Relaxed structures: F-43m GaAs(110) on Fd-3m Ge(110)

1 cell of GaAs(110) on 1 of Ge(110), with [1-10] along [1-10]; the film is strained by +0.1% and +0.1% in the plane and +0.0% along its normal. The learned potential PET-MAD placed the film on the substrate, for up to three pairs of terminations. DFT then relaxed up to 6 Å on each side of the interface, with the rest of the substrate held and the rest of the film rigid, and the same atoms of each slab alone.

The interface (12 As, 12 Ga, 22 Ge and 2 H atoms), relaxed in r2SCAN+rVV10:
48
Lattice="4.0008 0 0 0 5.658 0 0 0 60.48" pbc="T T F"
H 0.011 1.942 7.527
H 2.002 5.136 7.523
Ge 0.004 2.852 8.769
Ge 2.004 4.229 8.769
Ge 2.004 0.001 10.741
Ge 0.004 1.418 10.74
Ge 0.002 2.829 12.743
Ge 2.003 4.246 12.743
Ge 2 0 14.744
Ge 0 1.415 14.744
Ge 0 2.829 16.744
Ge 2 4.244 16.744
Ge 2 0 18.744
Ge 0 1.415 18.744
Ge 0 2.829 20.745
Ge 2 4.244 20.745
Ge 2 0 22.745
Ge 0 1.415 22.745
Ge 1.998 4.247 24.743
Ge 3.998 2.832 24.75
Ge 1.995 5.657 26.743
Ge 3.996 1.415 26.755
Ge 3.994 2.893 28.719
Ge 1.994 4.305 28.777
Ga 1.992 0.114 30.721
As 3.992 1.545 30.772
Ga 3.99 3.009 32.749
As 1.989 4.417 32.761
As 3.988 1.581 34.743
Ga 1.988 0.17 34.753
Ga 3.988 2.995 36.745
As 1.988 4.41 36.745
Ga 1.988 0.166 38.744
As 3.988 1.581 38.744
Ga 3.988 2.995 40.742
As 1.988 4.41 40.742
Ga 1.988 0.166 42.74
As 3.988 1.581 42.74
Ga 3.988 2.995 44.739
As 1.988 4.41 44.739
Ga 1.988 0.166 46.737
As 3.988 1.581 46.737
Ga 3.99 3.012 48.718
As 1.989 4.436 48.75
As 3.992 1.571 50.714
Ga 1.993 0.154 50.816
Ga 3.985 3.401 52.294
As 1.985 4.59 52.966

The strained slab of F-43m GaAs(110) alone (12 As and 12 Ga atoms), relaxed in r2SCAN+rVV10:
24
Lattice="4.0008 0 0 0 5.658 0 0 0 35.84" pbc="T T F"
As 3.977 1.776 6.696
Ga 1.976 0.587 7.365
Ga 3.986 2.995 8.845
As 1.984 4.414 8.944
Ga 1.984 0.191 10.942
As 3.983 1.616 10.91
Ga 3.982 3.007 12.924
As 1.981 4.421 12.924
Ga 1.981 0.178 14.922
As 3.982 1.592 14.922
Ga 3.982 3.007 16.92
As 1.981 4.421 16.92
Ga 1.981 0.178 18.919
As 3.982 1.592 18.919
Ga 3.982 3.007 20.917
As 1.981 4.421 20.917
Ga 1.981 0.178 22.915
As 3.982 1.592 22.915
Ga 3.984 3.023 24.896
As 1.983 4.447 24.928
As 3.986 1.582 26.892
Ga 1.986 0.165 26.994
Ga 3.978 3.412 28.473
As 1.979 4.601 29.144
